Relaxed structures: Fm-3m BaF2(111) on C2221 Y3TaO7(110)

6 cells of BaF2(111) on 2 of Y3TaO7(110), with [1-21] along [001]; the film is strained by −1.5% and −1.6% in the plane and +1.4% along its normal. The learned potential PET-MAD placed the film on the substrate, for up to three pairs of terminations. DFT then relaxed up to 6 Å on each side of the interface, with the rest of the substrate held and the rest of the film rigid, and the same atoms of each slab alone.

The interface (36 Ba, 72 F, 84 O, 12 Ta and 36 Y atoms), relaxed in r2SCAN+rVV10:
240
Lattice="0 7.4245 0 -12.8481 0 0 0 0 51.84" pbc="T T F"
O -10.548 3.737 6.616
O -4.124 3.737 6.616
O -7.382 1.874 6.764
O -0.958 1.874 6.764
O -7.415 5.501 6.972
O -0.991 5.501 6.972
Y -9.498 1.954 7.323
Y -3.074 1.954 7.323
Y -12.584 3.684 7.47
Y -6.16 3.684 7.47
Y -9.423 5.281 7.733
Y -2.999 5.281 7.733
Y -6.603 7.416 7.811
Y -0.179 7.416 7.811
O -11.543 1.722 8.384
O -5.119 1.722 8.384
O -11.442 5.785 8.353
O -5.018 5.785 8.353
O -8.778 0.171 8.591
O -2.354 0.171 8.591
O -8.801 3.376 8.747
O -2.377 3.376 8.747
O -6.569 3.981 10.129
O -0.145 3.981 10.129
O -6.606 7.205 10.126
O -0.182 7.205 10.126
O -9.032 5.548 10.2
O -2.607 5.548 10.2
Y -11.878 1.871 10.568
Y -5.454 1.871 10.568
Ta -8.446 3.713 10.62
Ta -2.022 3.713 10.62
Y -11.466 5.624 10.552
Y -5.042 5.624 10.552
Ta -8.531 7.417 10.595
Ta -2.107 7.417 10.595
O -10.393 0.242 11.041
O -3.969 0.242 11.041
O -7.907 1.852 11.006
O -1.483 1.852 11.006
O -10.393 3.516 11.089
O -3.97 3.516 11.089
O -8.177 7.117 12.479
O -1.753 7.117 12.479
O -8.303 3.9 12.575
O -1.879 3.9 12.575
O -11.813 1.856 12.78
O -5.388 1.856 12.78
O -11.73 5.568 12.839
O -5.306 5.568 12.839
Y -7.493 1.802 13.411
Y -1.069 1.802 13.411
Y -10.516 3.712 13.463
Y -4.092 3.712 13.463
Y -10.742 0 13.781
Y -4.318 0 13.781
Y -7.341 5.515 13.833
Y -0.917 5.515 13.833
O -9.528 1.856 14.406
O -3.105 1.856 14.406
O -9.446 5.568 14.465
O -3.022 5.568 14.465
O -6.532 0.188 14.669
O -0.108 0.188 14.669
O -6.658 3.405 14.765
O -0.234 3.405 14.765
O -6.94 5.568 16.249
O -0.516 5.568 16.249
O -10.857 7.236 16.163
O -4.433 7.236 16.163
O -10.906 4.02 16.314
O -4.482 4.02 16.314
Ta -12.794 0 16.663
Ta -6.37 0 16.663
Y -9.802 1.91 16.655
Y -3.378 1.91 16.655
Ta -12.786 3.712 16.651
Ta -6.362 3.712 16.651
Y -9.354 5.622 16.66
Y -2.93 5.622 16.66
O -8.249 0.308 17.001
O -1.825 0.308 17.001
O -12.216 1.856 17.066
O -5.792 1.856 17.066
O -8.299 3.524 17.152
O -1.875 3.524 17.152
O -12.498 7.117 18.549
O -6.074 7.117 18.549
O -12.624 3.9 18.645
O -6.2 3.9 18.645
O -9.723 1.815 18.837
O -3.284 1.819 18.837
O -9.638 5.585 18.891
O -3.195 5.587 18.895
Y -11.812 1.765 19.5
Y -5.368 1.772 19.532
Y -8.424 3.695 19.453
Y -2.015 3.705 19.488
Y -2.238 0.007 19.889
Y -5.25 5.532 19.903
Y -11.681 5.559 19.907
Y -8.711 7.422 19.936
O -7.452 1.89 20.569
O -0.998 1.947 20.581
O -7.421 5.48 20.595
O -0.955 5.478 20.628
O -4.382 0.133 20.7
O -10.876 0.164 20.746
O -10.678 3.48 20.707
O -4.24 3.457 20.757
O -4.889 5.533 22.22
O -2.255 7.323 22.196
O -11.361 5.547 22.265
O -8.754 7.245 22.267
Ta -10.718 3.635 22.564
Ta -4.317 3.654 22.65
Y -7.678 1.852 22.831
Y -1.349 1.953 22.829
Y -7.266 5.641 22.77
Y -0.815 5.688 22.8
Ta -4.221 7.325 22.772
O -6.238 3.501 22.875
O -2.424 4.107 22.929
Ta -10.704 7.377 22.879
O -10.114 1.847 23.021
O -3.823 1.83 23.043
O -6.098 0.297 23.051
O -12.578 0.412 23.184
O -9.026 4.186 23.174
O -12.464 3.432 23.306
O -3.707 6.669 24.43
O -10.383 6.77 24.576
F -4.461 3.878 24.743
F -7.617 6.047 24.934
F -7.125 2.037 25.083
F -1.924 1.999 25.061
F -0.371 5.705 25.07
F -10.766 2.07 25.859
Ba -12.833 0.713 26.201
Ba -4.395 0.916 26.201
Ba -10.918 4.523 26.198
Ba -2.37 4.539 26.168
Ba -8.782 0.592 26.364
Ba -6.52 4.343 26.37
F -0.229 3.338 27.125
F -8.691 3.38 27.22
F -6.368 6.918 27.227
F -2.317 7.015 27.156
F -4.369 3.257 27.333
F -10.88 6.824 27.386
F -4.397 0.798 28.93
F -0.128 0.779 28.913
F -10.86 4.456 28.929
F -2.286 4.516 28.907
F -8.679 0.748 28.978
F -6.545 4.467 28.988
Ba -0.144 3.248 29.838
Ba -8.719 3.247 29.892
Ba -4.394 3.245 29.949
Ba -6.525 6.96 29.901
Ba -2.267 6.967 29.858
Ba -10.851 6.944 29.951
F -10.836 2.006 30.832
F -6.553 2.006 30.832
F -2.27 2.006 30.832
F -8.694 5.718 30.832
F -4.412 5.718 30.832
F -0.129 5.718 30.832
F -8.694 3.244 32.59
F -4.411 3.244 32.59
F -0.129 3.244 32.59
F -10.835 6.956 32.59
F -6.553 6.956 32.59
F -2.27 6.956 32.59
Ba -10.836 2.006 33.513
Ba -6.553 2.006 33.513
Ba -2.27 2.006 33.513
Ba -8.694 5.718 33.513
Ba -4.412 5.718 33.513
Ba -0.129 5.718 33.513
F -8.694 0.768 34.436
F -4.412 0.768 34.436
F -0.129 0.768 34.436
F -10.836 4.481 34.436
F -6.553 4.481 34.436
F -2.27 4.481 34.436
F -10.835 2.007 36.194
F -6.553 2.007 36.194
F -2.27 2.007 36.194
F -8.694 5.719 36.194
F -4.411 5.719 36.194
F -0.129 5.719 36.194
Ba -8.694 0.769 37.117
Ba -4.412 0.769 37.117
Ba -0.129 0.769 37.117
Ba -10.836 4.481 37.117
Ba -6.553 4.481 37.117
Ba -2.27 4.481 37.117
F -8.694 3.243 38.041
F -4.412 3.243 38.041
F -0.129 3.243 38.041
F -10.836 6.955 38.041
F -6.553 6.955 38.041
F -2.27 6.955 38.041
F -8.694 0.769 39.798
F -4.411 0.769 39.798
F -0.129 0.769 39.798
F -10.835 4.482 39.798
F -6.553 4.482 39.798
F -2.27 4.482 39.798
Ba -8.697 3.243 40.733
Ba -4.415 3.243 40.733
Ba -0.132 3.243 40.733
Ba -10.839 6.955 40.733
Ba -6.556 6.955 40.733
Ba -2.273 6.955 40.733
F -10.835 2.007 41.674
F -6.552 2.007 41.674
F -2.269 2.007 41.674
F -8.693 5.719 41.674
F -4.411 5.719 41.674
F -0.128 5.719 41.674
F -8.695 3.24 43.392
F -4.412 3.24 43.392
F -0.13 3.24 43.392
F -10.836 6.953 43.392
F -6.553 6.953 43.392
F -2.271 6.953 43.392
Ba -10.838 2.002 44.334
Ba -6.555 2.002 44.334
Ba -2.272 2.002 44.334
Ba -8.697 5.714 44.334
Ba -4.414 5.714 44.334
Ba -0.131 5.714 44.334
F -8.694 0.767 45.202
F -4.411 0.767 45.202
F -0.128 0.767 45.202
F -10.835 4.479 45.202
F -6.552 4.479 45.202
F -2.27 4.479 45.202

The strained slab of Fm-3m BaF2(111) alone (36 Ba and 72 F atoms), relaxed in r2SCAN+rVV10:
108
Lattice="0 7.4245 0 -12.8481 0 0 0 0 33.6" pbc="T T F"
F -10.833 1.988 6.914
F -6.551 1.992 6.916
F -2.268 1.988 6.913
F -8.694 5.701 6.915
F -4.411 5.699 6.913
F -0.129 5.7 6.913
Ba -4.412 0.749 7.781
Ba -0.129 0.75 7.78
Ba -8.695 0.75 7.781
Ba -10.836 4.462 7.78
Ba -6.554 4.46 7.781
Ba -2.271 4.461 7.779
F -8.694 3.224 8.724
F -4.409 3.223 8.723
F -0.127 3.223 8.724
F -10.834 6.936 8.723
F -6.551 6.937 8.723
F -2.268 6.937 8.723
F -8.693 0.753 10.442
F -4.409 0.753 10.442
F -0.127 0.753 10.441
F -10.834 4.465 10.442
F -6.552 4.465 10.442
F -2.267 4.465 10.44
Ba -8.694 3.227 11.383
Ba -4.411 3.226 11.381
Ba -0.128 3.226 11.383
Ba -10.835 6.939 11.382
Ba -6.552 6.94 11.384
Ba -2.269 6.939 11.382
F -10.832 1.99 12.317
F -6.55 1.99 12.317
F -2.267 1.99 12.317
F -8.691 5.702 12.317
F -4.408 5.702 12.317
F -0.126 5.702 12.317
F -8.691 3.228 14.075
F -4.408 3.228 14.075
F -0.125 3.228 14.075
F -10.832 6.94 14.075
F -6.55 6.94 14.075
F -2.267 6.94 14.075
Ba -10.832 1.99 14.998
Ba -6.55 1.99 14.998
Ba -2.267 1.99 14.998
Ba -8.691 5.702 14.998
Ba -4.408 5.702 14.998
Ba -0.126 5.702 14.998
F -8.691 0.752 15.921
F -4.408 0.752 15.921
F -0.126 0.752 15.921
F -10.832 4.465 15.921
F -6.55 4.465 15.921
F -2.267 4.465 15.921
F -10.832 1.991 17.679
F -6.55 1.991 17.679
F -2.267 1.991 17.679
F -8.691 5.703 17.679
F -4.408 5.703 17.679
F -0.125 5.703 17.679
Ba -8.691 0.753 18.603
Ba -4.408 0.753 18.603
Ba -0.126 0.753 18.603
Ba -10.832 4.465 18.603
Ba -6.55 4.465 18.603
Ba -2.267 4.465 18.603
F -8.691 3.227 19.526
F -4.408 3.227 19.526
F -0.126 3.227 19.526
F -10.832 6.939 19.526
F -6.55 6.939 19.526
F -2.267 6.939 19.526
F -8.691 0.753 21.284
F -4.408 0.753 21.284
F -0.125 0.753 21.284
F -10.832 4.465 21.284
F -6.55 4.465 21.284
F -2.267 4.465 21.284
Ba -8.694 3.227 22.218
Ba -4.412 3.227 22.218
Ba -0.129 3.227 22.218
Ba -10.836 6.939 22.218
Ba -6.553 6.939 22.218
Ba -2.27 6.939 22.218
F -10.831 1.991 23.159
F -6.549 1.991 23.159
F -2.266 1.991 23.159
F -8.69 5.703 23.159
F -4.407 5.703 23.159
F -0.125 5.703 23.159
F -8.692 3.224 24.878
F -4.409 3.224 24.878
F -0.126 3.224 24.878
F -10.833 6.937 24.878
F -6.55 6.937 24.878
F -2.268 6.937 24.878
Ba -10.835 1.986 25.819
Ba -6.552 1.986 25.819
Ba -2.269 1.986 25.819
Ba -8.693 5.698 25.819
Ba -4.411 5.698 25.819
Ba -0.128 5.698 25.819
F -8.69 0.751 26.687
F -4.408 0.751 26.687
F -0.125 0.751 26.687
F -10.832 4.463 26.687
F -6.549 4.463 26.687
F -2.266 4.463 26.687

The interface (36 Ba, 72 F, 84 O, 12 Ta and 36 Y atoms), relaxed in r2SCAN+rVV10:
240
Lattice="0 7.4245 0 -12.8481 0 0 0 0 53.76" pbc="T T F"
O -9.116 2.911 7.313
O -2.692 2.911 7.313
O -6.574 3.998 8.487
O -0.15 3.998 8.487
O -6.636 7.154 8.473
O -0.212 7.154 8.473
O -9.013 5.577 8.582
O -2.589 5.577 8.582
O -10.273 0.383 8.752
O -3.849 0.383 8.752
Ta -8.492 3.655 8.785
Ta -2.068 3.655 8.785
Y -11.876 1.955 8.922
Y -5.452 1.955 8.922
Y -11.462 5.593 8.925
Y -5.038 5.593 8.925
Ta -8.443 7.366 9.11
Ta -2.019 7.366 9.11
O -7.814 1.823 9.456
O -1.39 1.823 9.456
O -10.462 3.604 9.534
O -4.038 3.604 9.534
O -8.305 3.871 10.988
O -1.881 3.871 10.988
O -8.434 7.16 10.954
O -2.01 7.16 10.954
O -11.773 1.746 11.051
O -5.349 1.746 11.051
O -11.733 5.653 11.107
O -5.309 5.653 11.107
Y -7.485 1.853 11.774
Y -1.061 1.853 11.774
Y -10.441 3.727 11.775
Y -4.017 3.727 11.775
Y -10.739 0 12.229
Y -4.315 0 12.229
Y -7.357 5.468 12.183
Y -0.933 5.468 12.183
O -9.542 1.867 12.799
O -3.118 1.867 12.799
O -9.446 5.568 12.854
O -3.022 5.568 12.854
O -6.532 0.188 13.058
O -0.108 0.188 13.058
O -6.658 3.405 13.154
O -0.234 3.405 13.154
O -6.94 5.568 14.638
O -0.516 5.568 14.638
O -10.857 7.236 14.552
O -4.433 7.236 14.552
O -10.906 4.02 14.703
O -4.482 4.02 14.703
Y -9.802 1.91 15.044
Y -3.378 1.91 15.044
Ta -12.786 3.712 15.04
Ta -6.362 3.712 15.04
Y -9.354 5.622 15.049
Y -2.93 5.622 15.049
Ta -12.794 0 15.053
Ta -6.37 0 15.053
O -8.249 0.308 15.39
O -1.825 0.308 15.39
O -12.216 1.856 15.455
O -5.792 1.856 15.455
O -8.299 3.524 15.541
O -1.875 3.524 15.541
O -12.498 7.117 16.939
O -6.074 7.117 16.939
O -12.624 3.9 17.035
O -6.2 3.9 17.035
O -9.71 1.856 17.239
O -3.286 1.856 17.239
O -9.627 5.568 17.298
O -3.203 5.568 17.298
Y -11.814 1.802 17.871
Y -5.39 1.802 17.871
Y -8.414 3.712 17.923
Y -1.99 3.712 17.923
Y -8.64 0 18.24
Y -2.216 0 18.24
Y -11.663 5.515 18.293
Y -5.239 5.515 18.293
O -7.426 1.856 18.865
O -1.002 1.856 18.865
O -7.343 5.568 18.924
O -0.919 5.568 18.924
O -10.853 0.188 19.128
O -4.429 0.188 19.128
O -10.979 3.405 19.224
O -4.555 3.405 19.224
O -8.759 7.258 20.57
O -11.288 5.553 20.707
O -4.811 5.571 20.73
O -2.338 7.233 20.671
O -8.814 4.026 20.762
O -2.368 4.003 20.777
Ta -4.295 0.018 21.106
Y -7.71 1.928 21.105
Ta -10.677 3.697 21.114
Ta -4.251 3.7 21.102
Y -7.264 5.657 21.112
Ta -10.713 7.414 21.072
Y -1.288 1.909 21.191
Y -0.832 5.616 21.162
O -6.16 0.35 21.331
O -12.564 0.324 21.492
O -10.129 1.837 21.509
O -3.687 1.851 21.552
O -12.597 3.5 21.646
O -6.198 3.53 21.569
O -10.259 7.023 22.902
O -4.14 7.156 23.048
O -10.433 3.848 23.147
O -4.111 3.892 23.09
O -7.63 1.898 23.336
O -7.506 5.616 23.316
O -1.128 5.561 23.416
O -1.284 1.923 23.464
Y -9.698 1.536 23.871
Y -6.295 3.754 23.911
Y -12.595 3.696 24.029
Y -3.407 1.716 24.055
Y -9.595 5.546 24.334
Y -3.239 5.56 24.278
Y -0.259 0.065 24.536
Y -6.571 7.404 24.452
O -11.613 1.749 24.798
O -5.409 1.918 24.968
O -5.32 5.498 25.146
O -11.684 5.664 25.125
O -8.736 0.002 25.245
O -2.486 0.022 25.341
F -2.958 3.584 25.529
F -8.28 3.959 25.569
F -0.298 3.485 26.179
F -6.423 0.018 26.774
F -0.196 0.461 26.86
Ba -6.407 2.481 27.435
Ba -10.889 1.976 27.492
Ba -4.294 6.204 27.509
Ba -2.022 2.239 27.572
Ba -12.572 5.476 27.684
Ba -8.519 6.223 27.693
F -10.235 4.372 28.18
F -8.467 1.345 28.349
F -2.264 4.796 28.309
F -4.287 1.229 28.359
F -6.351 4.881 28.414
F -10.792 7.134 28.671
F -12.791 2.984 28.899
F -6.354 2.337 30.124
F -2.184 2.205 30.204
F -4.242 6.046 30.155
F -0.045 6.04 30.237
F -10.586 2.299 30.289
F -8.451 6.022 30.265
Ba -10.667 4.782 31.045
Ba -12.751 1.108 31.102
Ba -8.53 1.088 31.105
Ba -4.262 1.058 31.149
Ba -2.091 4.739 31.09
Ba -6.362 4.769 31.15
F -12.799 3.543 32.041
F -8.516 3.543 32.041
F -4.233 3.543 32.041
F -10.657 7.255 32.041
F -6.375 7.255 32.041
F -2.092 7.255 32.041
F -12.798 1.069 33.799
F -8.516 1.069 33.799
F -4.233 1.069 33.799
F -10.657 4.781 33.799
F -6.374 4.781 33.799
F -2.092 4.781 33.799
Ba -12.799 3.543 34.723
Ba -8.516 3.543 34.723
Ba -4.233 3.543 34.723
Ba -10.657 7.255 34.723
Ba -6.375 7.255 34.723
Ba -2.092 7.255 34.723
F -10.657 2.305 35.646
F -6.375 2.305 35.646
F -2.092 2.305 35.646
F -12.799 6.018 35.646
F -8.516 6.018 35.646
F -4.233 6.018 35.646
F -12.798 3.544 37.404
F -8.516 3.544 37.404
F -4.233 3.544 37.404
F -10.657 7.256 37.404
F -6.374 7.256 37.404
F -2.092 7.256 37.404
Ba -10.657 2.306 38.327
Ba -6.375 2.306 38.327
Ba -2.092 2.306 38.327
Ba -12.799 6.018 38.327
Ba -8.516 6.018 38.327
Ba -4.233 6.018 38.327
F -12.799 1.068 39.25
F -8.516 1.068 39.25
F -4.233 1.068 39.25
F -10.657 4.78 39.25
F -6.375 4.78 39.25
F -2.092 4.78 39.25
F -10.657 2.306 41.008
F -6.374 2.306 41.008
F -2.092 2.306 41.008
F -12.798 6.019 41.008
F -8.516 6.019 41.008
F -4.233 6.019 41.008
Ba -12.802 1.068 41.943
Ba -8.519 1.068 41.943
Ba -4.236 1.068 41.943
Ba -10.661 4.78 41.943
Ba -6.378 4.78 41.943
Ba -2.095 4.78 41.943
F -12.798 3.544 42.883
F -8.515 3.544 42.883
F -4.232 3.544 42.883
F -10.656 7.256 42.883
F -6.374 7.256 42.883
F -2.091 7.256 42.883
F -12.799 1.065 44.602
F -8.517 1.065 44.602
F -4.234 1.065 44.602
F -10.658 4.777 44.602
F -6.375 4.777 44.602
F -2.092 4.777 44.602
Ba -12.801 3.538 45.544
Ba -8.518 3.538 45.544
Ba -4.235 3.538 45.544
Ba -10.66 7.251 45.544
Ba -6.377 7.251 45.544
Ba -2.094 7.251 45.544
F -10.657 2.304 46.412
F -6.374 2.304 46.412
F -2.091 2.304 46.412
F -12.798 6.016 46.412
F -8.515 6.016 46.412
F -4.232 6.016 46.412
